Relaxed point defects in La3SbS6 (P63)

Each is one defect in a periodic cell, named by the atoms that it adds and removes. Nearby atoms may have rearranged, and its site needn't be the most stable one. Unless it was free, the lattice is the bulk crystal's, which may come from another functional.

One S vacancy (La18S35Sb6, charge +2), relaxed in r2SCAN:
59
Lattice="10.6915 0 0 5.3458 9.2591 0 0 0 16.9006" pbc="T T T"
Sb 5.363 3.1 1.19
La 13.85 7.006 1.385
La 10.02 2.94 1.509
La 8.308 8.467 1.547
S 8.448 0.662 1.602
S 1.891 1.737 1.569
S 6.011 6.637 1.687
S 11.1 8.084 2.497
S 12.285 4.767 2.657
Sb 11.537 6.452 4.195
La 7.584 1.038 4.335
La 2.272 2.158 4.41
S 10.117 2.477 4.381
S 13.862 7.517 4.42
S 7.706 8.366 4.385
La 5.88 6.198 4.519
S 4.871 1.074 5.425
S 7.258 3.801 5.359
S 3.712 4.461 5.578
Sb 5.355 3.068 6.754
S 8.2 0.812 7.178
S 1.791 1.636 7.193
La 9.932 3.067 7.23
S 5.767 6.905 7.241
La 8.35 8.348 7.219
La 13.632 7.099 7.391
S 8.65 5.525 8.213
S 12.153 4.789 8.351
S 11.064 8.183 8.362
Sb 10.55 6.143 9.622
La 7.604 0.936 10.048
La 2.283 2.173 10.012
S 10.145 2.43 10.044
La 6.073 6.167 10.035
S 7.715 8.471 10.049
S 14.225 7.668 10.071
S 4.88 1.094 11.142
S 7.298 3.722 11.11
S 3.787 4.486 11.098
Sb 5.323 3.125 12.429
S 1.816 1.633 12.823
La 9.949 3.077 12.828
La 13.757 7.073 12.833
La 8.413 8.353 12.827
S 8.307 0.779 12.874
S 5.893 6.796 12.862
S 12.244 4.772 13.936
S 8.746 5.538 13.938
S 11.16 8.17 13.976
Sb 10.713 6.143 15.258
La 7.663 0.889 15.64
La 2.356 2.199 15.554
La 6.186 6.12 15.605
S 14.315 7.626 15.634
S 10.224 2.393 15.679
S 7.7 8.497 15.694
S 3.889 4.471 16.704
S 4.928 1.072 16.794
S 7.407 3.7 16.869

One S vacancy (La18S35Sb6, charge -2), loosely relaxed in r2SCAN:
59
Lattice="10.6915 0 0 5.3458 9.2591 0 0 0 16.9006" pbc="T T T"
Sb 5.383 3.146 1.224
S 8.394 0.707 1.59
S 1.8 1.623 1.56
La 9.988 3.082 1.605
S 6.061 6.694 1.634
La 13.822 7.024 1.628
La 8.463 8.409 1.587
S 12.204 4.752 2.641
S 11.113 8.078 2.625
Sb 10.351 5.988 3.755
La 7.613 0.884 4.335
La 2.276 2.17 4.336
S 10.14 2.422 4.397
La 5.982 6.247 4.45
S 14.236 7.665 4.397
S 7.765 8.44 4.406
S 7.301 3.763 5.374
S 4.901 1.113 5.5
S 3.764 4.473 5.488
Sb 5.369 3.151 6.766
La 9.961 3.113 7.14
La 13.681 7.097 7.139
S 8.297 0.824 7.227
S 1.81 1.634 7.199
La 8.398 8.354 7.162
S 5.812 6.862 7.273
S 12.225 4.795 8.321
S 8.706 5.541 8.283
S 11.116 8.192 8.33
Sb 10.664 6.16 9.612
La 7.668 0.892 10.009
La 2.278 2.167 9.979
La 6.062 6.197 10.017
S 14.169 7.596 10.047
S 10.171 2.465 10.053
S 7.72 8.479 10.062
S 4.91 1.084 11.12
S 7.299 3.718 11.093
S 3.797 4.465 11.127
Sb 5.348 3.098 12.433
S 1.83 1.666 12.834
S 8.307 0.762 12.874
La 9.952 3.051 12.873
S 5.904 6.811 12.864
La 13.787 7.087 12.885
La 8.389 8.388 12.87
S 12.24 4.785 13.946
S 8.739 5.539 13.919
S 11.15 8.158 13.99
Sb 10.684 6.132 15.273
La 7.686 0.86 15.729
La 2.3 2.187 15.678
S 10.167 2.439 15.69
La 6.138 6.199 15.708
S 14.281 7.593 15.689
S 7.757 8.528 15.676
S 3.867 4.473 16.74
S 4.943 1.138 16.79
S 7.376 3.728 16.819

One S vacancy (La18S35Sb6, charge +1, atomic moments summing to 0.4 μB), relaxed in r2SCAN:
59
Lattice="10.6915 0 0 5.3458 9.2591 0 0 0 16.9006" pbc="T T T"
Sb 5.375 3.105 1.199
La 8.367 8.466 1.529
S 8.398 0.697 1.601
S 1.869 1.694 1.571
La 10.015 2.975 1.553
La 13.84 7.03 1.552
S 6.068 6.651 1.673
S 11.107 8.103 2.513
S 12.187 4.778 2.653
Sb 10.682 6.188 3.928
La 7.64 0.917 4.368
La 2.289 2.177 4.406
S 10.154 2.448 4.395
S 14.154 7.616 4.401
S 7.806 8.388 4.383
La 5.95 6.249 4.51
S 7.3 3.767 5.336
S 4.895 1.084 5.442
S 3.762 4.47 5.515
Sb 5.391 3.097 6.735
S 8.241 0.81 7.225
S 1.808 1.633 7.197
La 9.947 3.078 7.208
La 13.647 7.091 7.231
La 8.376 8.35 7.222
S 5.795 6.887 7.272
S 8.687 5.531 8.241
S 12.191 4.784 8.311
S 11.089 8.183 8.34
Sb 10.623 6.143 9.612
La 7.622 0.91 10.045
La 2.289 2.175 10.007
La 6.046 6.186 10.045
S 10.157 2.439 10.051
S 14.165 7.615 10.053
S 7.717 8.48 10.06
S 4.89 1.085 11.142
S 7.289 3.726 11.098
S 3.783 4.476 11.123
Sb 5.335 3.114 12.433
S 1.822 1.648 12.829
La 9.95 3.079 12.838
La 8.409 8.361 12.836
S 8.312 0.781 12.883
S 5.881 6.808 12.876
La 13.753 7.083 12.855
S 8.739 5.541 13.938
S 12.241 4.783 13.955
S 11.155 8.172 13.993
Sb 10.699 6.145 15.274
La 2.345 2.216 15.584
La 6.153 6.139 15.64
La 7.684 0.881 15.663
S 10.216 2.428 15.691
S 14.288 7.615 15.691
S 7.708 8.507 15.68
S 4.932 1.11 16.755
S 3.872 4.49 16.762
S 7.404 3.707 16.853

One S vacancy (La18S35Sb6, charge -1, atomic moments summing to 0.4 μB), relaxed in r2SCAN:
59
Lattice="10.6915 0 0 5.3458 9.2591 0 0 0 16.9006" pbc="T T T"
Sb 5.383 3.126 1.206
S 8.394 0.726 1.605
S 1.819 1.613 1.571
La 10.001 3.092 1.59
S 6.044 6.687 1.646
La 13.798 7.031 1.615
La 8.464 8.388 1.569
S 12.201 4.746 2.636
S 11.126 8.084 2.616
Sb 10.368 6.003 3.769
La 7.609 0.885 4.353
La 2.271 2.185 4.354
S 10.138 2.431 4.39
S 14.242 7.665 4.396
S 7.77 8.435 4.394
La 5.99 6.241 4.457
S 7.296 3.755 5.363
S 4.887 1.108 5.475
S 3.765 4.483 5.486
Sb 5.364 3.136 6.749
S 8.285 0.82 7.231
S 1.807 1.634 7.201
La 9.954 3.112 7.158
La 13.674 7.095 7.159
La 8.401 8.352 7.173
S 5.816 6.859 7.27
S 12.217 4.79 8.323
S 8.706 5.545 8.282
S 11.117 8.19 8.335
Sb 10.661 6.159 9.622
La 7.66 0.895 10.027
La 2.282 2.171 9.996
S 10.168 2.459 10.048
La 6.066 6.195 10.031
S 14.175 7.599 10.039
S 7.723 8.484 10.055
S 4.906 1.081 11.127
S 7.303 3.721 11.1
S 3.797 4.471 11.126
Sb 5.346 3.101 12.427
S 1.836 1.657 12.847
S 8.318 0.77 12.889
La 9.962 3.065 12.858
S 5.891 6.816 12.879
La 13.77 7.087 12.863
La 8.398 8.373 12.853
S 8.742 5.539 13.921
S 12.242 4.787 13.956
S 11.152 8.168 13.983
Sb 10.689 6.144 15.27
La 7.688 0.868 15.718
La 2.313 2.193 15.665
S 10.183 2.442 15.692
La 6.135 6.189 15.696
S 14.269 7.594 15.688
S 7.752 8.516 15.677
S 4.937 1.123 16.774
S 7.379 3.728 16.817
S 3.863 4.478 16.759

One La vacancy (La17S36Sb6, charge -3), loosely relaxed in r2SCAN:
59
Lattice="10.6915 0 0 5.3458 9.2591 0 0 0 16.9006" pbc="T T T"
Sb 5.301 2.974 1.007
S 8.19 0.674 1.536
S 5.823 6.801 1.607
La 13.659 7.097 1.62
La 8.452 8.24 1.605
S 2.257 1.601 1.676
S 8.637 5.503 2.722
S 12.274 4.802 2.765
S 11.105 8.119 2.828
Sb 10.608 6.014 4.025
La 7.791 1.047 4.264
La 2.293 2.253 4.334
La 6.149 6.187 4.368
S 14.31 7.73 4.421
S 7.668 8.531 4.474
S 10.247 2.487 4.55
S 4.977 1.123 5.454
S 3.85 4.516 5.526
S 7.347 3.768 5.56
Sb 5.367 3.095 6.819
La 13.761 7.138 7.135
S 8.324 0.81 7.245
La 10.002 3.105 7.212
La 8.399 8.409 7.186
S 1.971 1.716 7.293
S 5.881 6.868 7.267
S 12.253 4.841 8.328
S 8.755 5.584 8.321
S 11.146 8.224 8.296
Sb 10.718 6.222 9.625
La 7.659 0.894 10.008
La 6.089 6.202 10.028
S 14.204 7.602 10.002
La 2.309 2.187 10.058
S 10.194 2.411 10.061
S 7.734 8.492 10.085
S 7.304 3.72 11.048
S 4.911 1.089 11.112
S 3.819 4.482 11.102
Sb 5.367 3.105 12.413
S 8.278 0.733 12.812
La 13.708 7.074 12.816
S 1.879 1.68 12.883
La 9.947 3.045 12.891
S 5.838 6.823 12.856
La 8.353 8.384 12.907
S 8.711 5.548 13.83
S 12.205 4.781 13.888
S 11.101 8.141 13.866
Sb 10.65 6.136 15.197
S 10.096 2.435 15.585
S 14.132 7.521 15.626
La 7.713 0.899 15.705
La 5.98 6.14 15.687
S 7.637 8.446 15.714
La 2.121 2.169 15.79
S 4.887 1.025 16.513
S 7.144 3.699 16.469
S 3.706 4.447 16.743

One La vacancy (La17S36Sb6, charge -2, atomic moments summing to 0.6 μB), relaxed in r2SCAN:
59
Lattice="10.6915 0 0 5.3458 9.2591 0 0 0 16.9006" pbc="T T T"
Sb 5.259 2.964 1.015
La 8.46 8.313 1.543
S 7.876 0.579 1.571
S 5.871 6.783 1.593
La 13.751 6.97 1.583
S 2.138 1.601 1.682
S 12.309 4.793 2.686
S 8.771 5.6 2.672
S 11.243 8.299 2.694
Sb 10.74 6.107 3.934
La 2.306 2.244 4.344
La 7.815 1.071 4.395
La 6.187 6.223 4.375
S 14.327 7.73 4.386
S 7.757 8.538 4.46
S 10.247 2.539 4.564
S 5.001 1.153 5.482
S 3.864 4.541 5.481
S 7.367 3.8 5.554
Sb 5.37 3.154 6.812
La 13.782 7.121 7.134
S 8.376 0.803 7.247
La 8.421 8.422 7.21
S 1.958 1.723 7.285
La 10.023 3.124 7.255
S 5.903 6.875 7.254
S 12.272 4.838 8.327
S 8.779 5.597 8.32
S 11.171 8.225 8.29
Sb 10.743 6.225 9.628
La 7.661 0.895 10.011
La 6.092 6.189 10.024
S 14.212 7.595 10.009
La 2.293 2.188 10.075
S 10.185 2.438 10.088
S 7.722 8.493 10.091
S 4.901 1.085 11.118
S 7.3 3.711 11.073
S 3.81 4.481 11.119
Sb 5.355 3.098 12.422
S 8.283 0.694 12.804
La 13.708 7.021 12.817
S 1.85 1.679 12.907
La 9.922 3.032 12.913
S 5.836 6.802 12.857
La 8.337 8.379 12.907
S 8.692 5.537 13.887
S 11.099 8.12 13.868
S 12.163 4.747 13.96
Sb 10.629 6.149 15.243
La 7.574 0.844 15.587
S 10.013 2.305 15.615
S 14.15 7.543 15.64
La 6.013 6.095 15.667
S 7.591 8.447 15.7
La 2.062 2.178 15.8
S 4.806 1.007 16.533
S 7.141 3.626 16.519
S 3.705 4.456 16.73

One Sb vacancy (La18S36Sb5, charge -3), relaxed in r2SCAN:
59
Lattice="10.6915 0 0 5.3458 9.2591 0 0 0 16.9006" pbc="T T T"
Sb 5.347 3.094 1.043
S 8.498 0.904 1.582
S 1.868 1.465 1.56
S 5.656 6.91 1.587
La 13.462 6.993 1.742
La 10.029 3.336 1.764
La 8.58 8.177 1.753
S 8.545 5.496 2.706
S 11.174 8.402 2.74
S 12.371 4.659 2.776
La 7.567 0.855 4.263
La 2.317 2.27 4.261
La 6.159 6.115 4.259
S 14.306 7.682 4.434
S 10.199 2.286 4.462
S 7.593 8.531 4.451
S 4.867 1.093 5.526
S 7.319 3.664 5.504
S 3.852 4.497 5.525
Sb 5.355 3.092 6.83
La 9.955 3.058 7.139
La 13.77 7.091 7.122
La 8.37 8.377 7.139
S 1.858 1.673 7.243
S 8.306 0.779 7.263
S 5.879 6.801 7.259
S 12.239 4.796 8.28
S 8.743 5.541 8.263
S 11.129 8.179 8.282
Sb 10.698 6.165 9.585
La 7.666 0.887 10.018
La 2.287 2.169 10.004
La 6.08 6.188 10.021
S 14.198 7.598 10.031
S 10.175 2.451 10.052
S 7.723 8.477 10.055
S 4.908 1.081 11.106
S 7.302 3.715 11.073
S 3.804 4.466 11.101
Sb 5.35 3.098 12.415
S 8.337 0.793 12.886
S 1.824 1.632 12.861
La 9.98 3.089 12.866
S 5.843 6.817 12.888
La 13.731 7.101 12.851
La 8.368 8.351 12.873
S 8.741 5.535 13.818
S 12.243 4.799 13.862
S 11.116 8.178 13.86
Sb 10.685 6.16 15.161
La 2.282 2.062 15.744
S 10.194 2.593 15.716
S 14.07 7.564 15.692
S 7.81 8.395 15.721
La 7.764 0.954 15.764
La 5.963 6.242 15.767
S 4.985 1.094 16.597
S 7.257 3.79 16.584
S 3.758 4.406 16.627

One Sb vacancy (La18S36Sb5, charge -2, atomic moments summing to 0.6 μB), relaxed in r2SCAN:
59
Lattice="10.6915 0 0 5.3458 9.2591 0 0 0 16.9006" pbc="T T T"
Sb 5.325 3.12 1.097
S 8.3 0.794 1.624
S 1.753 1.515 1.557
S 5.738 6.868 1.57
La 9.986 3.309 1.74
La 13.591 6.903 1.681
La 8.478 8.253 1.669
S 11.238 8.349 2.616
S 12.311 4.689 2.746
S 8.682 5.629 2.671
La 2.292 2.296 4.265
La 6.207 6.147 4.276
La 7.633 0.839 4.377
S 10.171 2.309 4.443
S 14.321 7.645 4.417
S 7.635 8.571 4.427
S 4.879 1.096 5.486
S 7.342 3.671 5.476
S 3.876 4.504 5.488
Sb 5.371 3.098 6.796
La 13.796 7.067 7.134
S 1.861 1.696 7.226
La 9.96 3.07 7.156
S 5.907 6.793 7.24
La 8.373 8.4 7.15
S 8.334 0.764 7.274
S 12.238 4.795 8.288
S 8.751 5.552 8.264
S 11.144 8.178 8.268
Sb 10.703 6.177 9.592
La 7.663 0.881 10.026
La 2.281 2.179 10.008
La 6.091 6.187 10.019
S 14.206 7.593 10.031
S 10.166 2.456 10.056
S 7.725 8.488 10.051
S 4.902 1.081 11.113
S 7.305 3.713 11.085
S 3.808 4.469 11.117
Sb 5.353 3.094 12.424
S 8.316 0.773 12.886
S 1.817 1.645 12.865
La 9.953 3.078 12.878
S 5.859 6.818 12.878
La 13.738 7.079 12.853
La 8.374 8.366 12.866
S 12.218 4.785 13.912
S 8.727 5.544 13.872
S 11.124 8.182 13.908
Sb 10.675 6.165 15.213
La 7.676 0.893 15.726
La 2.245 2.112 15.729
S 10.135 2.515 15.731
La 6.031 6.213 15.728
S 14.133 7.57 15.679
S 7.777 8.441 15.697
S 3.786 4.432 16.633
S 4.907 1.086 16.707
S 7.269 3.732 16.658

One interstitial S atom (La18S37Sb6, charge -2), relaxed in r2SCAN:
61
Lattice="10.6915 0 0 5.3458 9.2591 0 0 0 16.9006" pbc="T T T"
S 10.814 6.292 0.349
Sb 5.327 3.161 1.14
S 1.819 1.591 1.6
La 10.037 3.269 1.56
La 13.507 7.116 1.602
La 8.526 8.204 1.565
S 8.274 0.897 1.657
S 5.786 6.874 1.699
S 8.669 5.511 2.909
S 12.261 4.774 2.97
S 11.117 8.222 3.041
Sb 10.651 6.12 4.228
La 2.305 2.118 4.411
S 10.184 2.482 4.436
La 7.708 0.911 4.484
La 6.089 6.17 4.458
S 14.23 7.605 4.467
S 7.749 8.457 4.475
S 3.854 4.439 5.495
S 4.945 1.094 5.574
S 7.335 3.706 5.584
Sb 5.351 3.111 6.878
S 1.814 1.614 7.201
La 9.986 3.126 7.234
S 8.463 0.731 7.283
S 5.977 6.655 7.347
La 13.868 7.013 7.262
La 8.408 8.338 7.299
S 12.34 4.713 8.197
S 11.222 8.17 8.29
S 8.905 5.588 8.409
Sb 10.937 6.149 9.719
La 7.667 0.755 10.024
La 2.275 2.246 9.984
S 10.153 2.422 10.038
S 7.461 8.642 9.995
S 14.305 7.528 10.101
La 6.366 6.062 10.243
S 4.807 0.934 11.013
S 7.189 3.41 11.119
S 3.86 4.436 11.158
S 9.028 5.879 11.872
Sb 5.224 2.863 12.429
La 9.879 3.192 12.742
La 8.362 8.408 12.749
S 8.34 0.742 12.907
S 1.783 1.729 12.85
La 13.7 7.069 12.881
S 5.834 6.74 13.044
S 12.144 4.825 13.96
S 11.091 8.222 13.959
Sb 10.272 6.11 14.915
La 7.618 0.947 15.688
La 2.216 2.165 15.667
S 10.101 2.511 15.662
S 14.155 7.696 15.738
S 7.752 8.441 15.677
La 5.887 6.316 15.819
S 7.252 3.826 16.656
S 4.888 1.12 16.779
S 3.692 4.48 16.795

One interstitial S atom (La18S37Sb6, charge -1, atomic moments summing to 0.7 μB), relaxed in r2SCAN:
61
Lattice="10.6915 0 0 5.3458 9.2591 0 0 0 16.9006" pbc="T T T"
S 10.792 6.275 0.322
Sb 5.352 3.147 1.154
S 1.828 1.594 1.6
La 10.029 3.259 1.565
La 13.522 7.099 1.593
La 8.522 8.203 1.569
S 8.295 0.869 1.652
S 5.793 6.87 1.7
S 8.677 5.515 2.934
S 12.254 4.771 2.96
S 11.115 8.223 3.011
Sb 10.667 6.138 4.228
La 2.293 2.136 4.398
S 10.169 2.443 4.436
La 7.668 0.902 4.454
La 6.061 6.169 4.454
S 14.196 7.598 4.473
S 7.709 8.47 4.463
S 3.814 4.444 5.549
S 4.909 1.077 5.584
S 7.294 3.692 5.562
Sb 5.334 3.091 6.886
S 1.802 1.654 7.217
La 9.944 3.06 7.207
La 8.357 8.378 7.248
S 8.356 0.734 7.3
S 5.912 6.72 7.331
La 13.821 7.05 7.266
S 8.789 5.559 8.249
S 12.287 4.717 8.264
S 11.143 8.206 8.345
Sb 10.734 6.135 9.583
La 2.271 2.227 10.007
S 10.141 2.433 10.044
S 7.51 8.613 10.002
La 7.667 0.814 10.088
S 14.272 7.55 10.111
La 6.293 6.083 10.175
S 4.826 0.991 11.059
S 3.841 4.458 11.164
S 7.215 3.504 11.259
S 9.269 5.886 11.705
Sb 5.202 2.927 12.486
La 9.954 3.126 12.793
La 8.397 8.425 12.765
S 8.388 0.724 12.921
S 1.811 1.704 12.861
La 13.776 7.064 12.906
S 5.97 6.676 13.017
S 11.134 8.21 13.936
S 12.195 4.812 13.972
Sb 10.318 6.101 14.89
La 7.641 0.935 15.704
La 2.257 2.166 15.696
S 10.129 2.499 15.67
S 14.208 7.685 15.728
S 7.781 8.436 15.665
La 5.935 6.292 15.833
S 7.286 3.809 16.679
S 4.91 1.111 16.789
S 3.727 4.478 16.808

One interstitial S atom (La18S37Sb6, charge -3, atomic moments summing to 0.4 μB), relaxed in r2SCAN:
61
Lattice="10.6915 0 0 5.3458 9.2591 0 0 0 16.9006" pbc="T T T"
S 10.804 6.302 0.336
Sb 5.341 3.178 1.159
La 10.043 3.256 1.539
La 8.514 8.214 1.55
S 1.82 1.593 1.61
La 13.522 7.121 1.581
S 8.286 0.895 1.656
S 5.786 6.872 1.7
S 8.675 5.505 2.913
S 12.263 4.781 2.965
S 11.114 8.224 3.033
Sb 10.658 6.126 4.224
La 2.306 2.111 4.398
S 10.19 2.47 4.438
La 6.085 6.171 4.44
La 7.71 0.908 4.465
S 14.226 7.608 4.471
S 7.746 8.45 4.48
S 3.854 4.432 5.492
S 4.949 1.089 5.575
S 7.334 3.705 5.574
Sb 5.355 3.109 6.874
S 1.814 1.607 7.203
La 9.981 3.114 7.229
S 8.44 0.733 7.285
S 5.972 6.65 7.341
La 13.864 7.017 7.266
La 8.404 8.334 7.296
S 12.332 4.709 8.182
S 11.209 8.165 8.314
S 8.901 5.579 8.403
Sb 10.926 6.132 9.732
La 2.253 2.246 9.999
S 10.135 2.429 10.035
S 7.473 8.644 9.986
La 7.668 0.742 10.054
S 14.319 7.52 10.086
La 6.36 6.073 10.255
S 4.802 0.947 11.026
S 7.182 3.416 11.122
S 3.853 4.441 11.15
S 9.045 5.89 11.865
Sb 5.216 2.88 12.44
S 1.764 1.737 12.846
La 9.872 3.182 12.773
La 8.353 8.425 12.767
S 8.337 0.725 12.894
La 13.725 7.06 12.903
S 5.858 6.767 13.023
S 12.158 4.827 13.976
S 11.083 8.216 13.961
Sb 10.26 6.105 14.901
La 7.622 0.936 15.686
La 2.222 2.162 15.672
S 10.1 2.5 15.657
S 14.167 7.69 15.727
S 7.747 8.46 15.678
La 5.9 6.317 15.816
S 7.257 3.827 16.649
S 4.9 1.131 16.809
S 3.704 4.48 16.806

One interstitial La atom (La19S36Sb6, charge +3), loosely relaxed in r2SCAN:
61
Lattice="10.6915 0 0 5.3458 9.2591 0 0 0 16.9006" pbc="T T T"
La 10.68 0.026 0.232
Sb 5.347 3.108 1.206
S 8.299 0.792 1.57
S 1.839 1.701 1.56
S 5.868 6.83 1.565
La 9.862 3.304 1.672
La 13.603 6.914 1.654
La 8.604 8.383 1.675
S 8.704 5.657 2.708
S 12.165 4.749 2.766
S 11.213 8.189 2.757
Sb 10.672 6.191 4.089
S 10.127 2.494 4.39
S 14.213 7.594 4.361
S 7.759 8.523 4.393
La 7.658 0.909 4.485
La 2.283 2.193 4.477
La 6.078 6.207 4.474
S 4.899 1.11 5.5
S 7.305 3.736 5.457
S 3.806 4.5 5.486
Sb 5.351 3.13 6.801
S 8.348 0.775 7.233
S 1.782 1.651 7.208
La 9.931 3.129 7.233
S 5.872 6.866 7.23
La 13.733 7.077 7.211
La 8.41 8.388 7.238
S 12.221 4.794 8.304
S 8.722 5.583 8.296
S 11.148 8.201 8.312
Sb 10.695 6.185 9.618
La 7.622 0.909 9.998
La 2.303 2.231 9.977
La 6.096 6.169 9.997
S 14.222 7.631 10.023
S 7.68 8.523 10.05
S 10.167 2.443 10.052
S 4.882 1.091 11.131
S 7.313 3.719 11.124
S 3.805 4.51 11.131
Sb 5.333 3.111 12.415
La 13.751 7.095 12.747
S 1.839 1.702 12.849
La 9.94 3.099 12.772
La 8.371 8.401 12.765
S 8.319 0.784 12.87
S 5.87 6.833 12.871
S 12.227 4.832 13.958
S 8.739 5.561 13.955
S 11.114 8.199 13.951
Sb 10.692 6.196 15.272
La 7.424 0.935 15.514
La 2.421 2.386 15.505
La 6.175 5.988 15.519
S 10.205 2.439 15.707
S 14.193 7.659 15.69
S 7.665 8.488 15.71
S 4.828 1.114 16.779
S 7.331 3.667 16.781
S 3.853 4.542 16.794

One interstitial La atom (La19S36Sb6, charge +2, atomic moments summing to 0.5 μB), loosely relaxed in r2SCAN:
61
Lattice="10.6915 0 0 5.3458 9.2591 0 0 0 16.9006" pbc="T T T"
La 10.691 0.012 0.16
Sb 5.372 3.122 1.225
S 8.296 0.746 1.556
S 1.84 1.69 1.575
La 9.895 3.22 1.645
S 5.854 6.841 1.583
La 13.584 6.968 1.633
La 8.59 8.379 1.676
S 8.702 5.626 2.699
S 12.159 4.756 2.761
S 11.187 8.193 2.792
Sb 10.648 6.173 4.091
La 2.288 2.201 4.448
S 10.137 2.468 4.414
S 14.208 7.611 4.379
S 7.737 8.527 4.408
La 7.653 0.919 4.457
La 6.072 6.21 4.451
S 4.9 1.113 5.507
S 7.306 3.744 5.464
S 3.803 4.504 5.493
Sb 5.351 3.134 6.802
S 8.332 0.786 7.234
S 1.796 1.663 7.212
La 9.936 3.124 7.226
S 5.87 6.86 7.233
La 13.735 7.086 7.203
La 8.403 8.391 7.23
S 12.221 4.801 8.306
S 8.723 5.58 8.297
S 11.144 8.202 8.313
Sb 10.692 6.188 9.619
La 7.628 0.909 10.007
La 2.297 2.231 9.984
La 6.095 6.181 10.005
S 14.219 7.63 10.021
S 7.685 8.527 10.047
S 10.164 2.449 10.052
S 4.884 1.097 11.119
S 7.308 3.721 11.119
S 3.807 4.508 11.124
Sb 5.332 3.111 12.418
S 1.841 1.698 12.846
La 9.948 3.103 12.791
La 13.75 7.094 12.763
La 8.375 8.394 12.785
S 8.32 0.788 12.873
S 5.869 6.847 12.862
S 8.738 5.552 13.935
S 11.114 8.198 13.927
S 12.237 4.832 13.953
Sb 10.688 6.199 15.259
La 7.424 0.916 15.546
La 2.438 2.367 15.526
La 6.152 6.055 15.564
S 10.217 2.467 15.686
S 14.154 7.632 15.677
S 7.752 8.498 15.698
S 4.839 1.108 16.817
S 7.329 3.667 16.759
S 3.85 4.534 16.81

One interstitial Sb atom (La18S36Sb7, charge +5), relaxed in r2SCAN:
61
Lattice="10.6915 0 0 5.3458 9.2591 0 0 0 16.9006" pbc="T T T"
Sb 10.688 0.023 0.148
Sb 5.322 3.102 1.227
S 8.59 0.608 1.457
S 1.561 1.551 1.461
S 5.879 7.157 1.46
La 9.852 3.278 1.695
La 13.633 6.913 1.668
La 8.578 8.394 1.681
S 12.167 4.715 2.702
S 8.698 5.679 2.666
S 11.242 8.214 2.682
Sb 10.695 6.208 4.028
S 10.111 2.499 4.382
S 14.199 7.559 4.357
S 7.789 8.532 4.377
La 7.681 0.898 4.527
La 2.267 2.177 4.523
La 6.075 6.223 4.518
S 7.302 3.732 5.447
S 4.907 1.103 5.491
S 3.807 4.493 5.48
Sb 5.351 3.122 6.795
S 8.366 0.746 7.218
S 1.756 1.643 7.2
La 9.912 3.146 7.238
S 5.874 6.891 7.214
La 13.719 7.035 7.226
La 8.439 8.394 7.24
S 12.208 4.779 8.319
S 8.718 5.594 8.3
S 11.159 8.193 8.326
Sb 10.689 6.18 9.631
La 7.599 0.903 9.986
La 2.309 2.25 9.965
S 10.16 2.421 10.049
La 6.11 6.144 9.979
S 14.237 7.632 10.03
S 7.666 8.532 10.048
S 7.315 3.706 11.146
S 3.811 4.512 11.148
S 4.871 1.086 11.15
Sb 5.332 3.107 12.432
La 9.936 3.075 12.722
La 13.775 7.092 12.708
La 8.361 8.417 12.717
S 8.308 0.777 12.878
S 1.847 1.719 12.858
S 5.887 6.809 12.871
S 12.215 4.831 14.029
S 8.743 5.563 14.042
S 11.125 8.189 14.012
Sb 10.695 6.201 15.342
La 7.405 0.939 15.503
La 2.429 2.407 15.489
La 6.188 5.977 15.505
S 10.21 2.16 15.744
S 14.434 7.811 15.733
S 7.417 8.627 15.736
S 4.796 1.113 16.8
S 7.332 3.639 16.848
S 3.872 4.569 16.809

One interstitial Sb atom (La18S36Sb7, charge +3), loosely relaxed in r2SCAN:
61
Lattice="10.6915 0 0 5.3458 9.2591 0 0 0 16.9006" pbc="T T T"
Sb 10.687 0.001 0.151
Sb 5.367 3.069 1.211
S 8.392 0.701 1.525
S 1.714 1.626 1.509
S 5.907 6.93 1.524
La 13.652 6.936 1.637
La 9.883 3.235 1.651
La 8.555 8.36 1.657
S 12.19 4.722 2.707
S 8.703 5.619 2.67
S 11.214 8.169 2.706
Sb 10.688 6.161 4.018
S 10.136 2.467 4.391
S 14.221 7.576 4.363
S 7.754 8.504 4.391
La 7.669 0.886 4.466
La 2.28 2.166 4.453
La 6.081 6.191 4.461
S 7.31 3.716 5.44
S 4.904 1.083 5.474
S 3.806 4.476 5.47
Sb 5.354 3.102 6.775
S 8.347 0.755 7.218
S 1.796 1.641 7.19
La 9.934 3.109 7.228
S 5.877 6.843 7.215
La 13.735 7.052 7.205
La 8.418 8.37 7.228
S 12.227 4.772 8.301
S 8.725 5.562 8.287
S 11.154 8.18 8.307
Sb 10.697 6.162 9.609
La 7.627 0.893 9.992
La 2.308 2.211 9.971
La 6.1 6.148 9.988
S 14.224 7.61 10.021
S 7.69 8.5 10.047
S 10.171 2.423 10.05
S 4.887 1.072 11.131
S 7.318 3.699 11.122
S 3.812 4.487 11.129
Sb 5.341 3.092 12.42
La 13.768 7.075 12.748
S 1.847 1.693 12.841
La 9.941 3.065 12.769
La 8.365 8.391 12.763
S 8.319 0.759 12.87
S 5.883 6.803 12.864
S 12.224 4.807 13.974
S 8.741 5.548 13.977
S 11.123 8.179 13.974
Sb 10.697 6.174 15.292
La 7.464 0.895 15.541
La 2.415 2.346 15.521
La 6.165 5.999 15.543
S 10.219 2.341 15.712
S 14.262 7.646 15.696
S 7.585 8.526 15.714
S 4.835 1.08 16.785
S 7.337 3.638 16.783
S 3.866 4.512 16.81
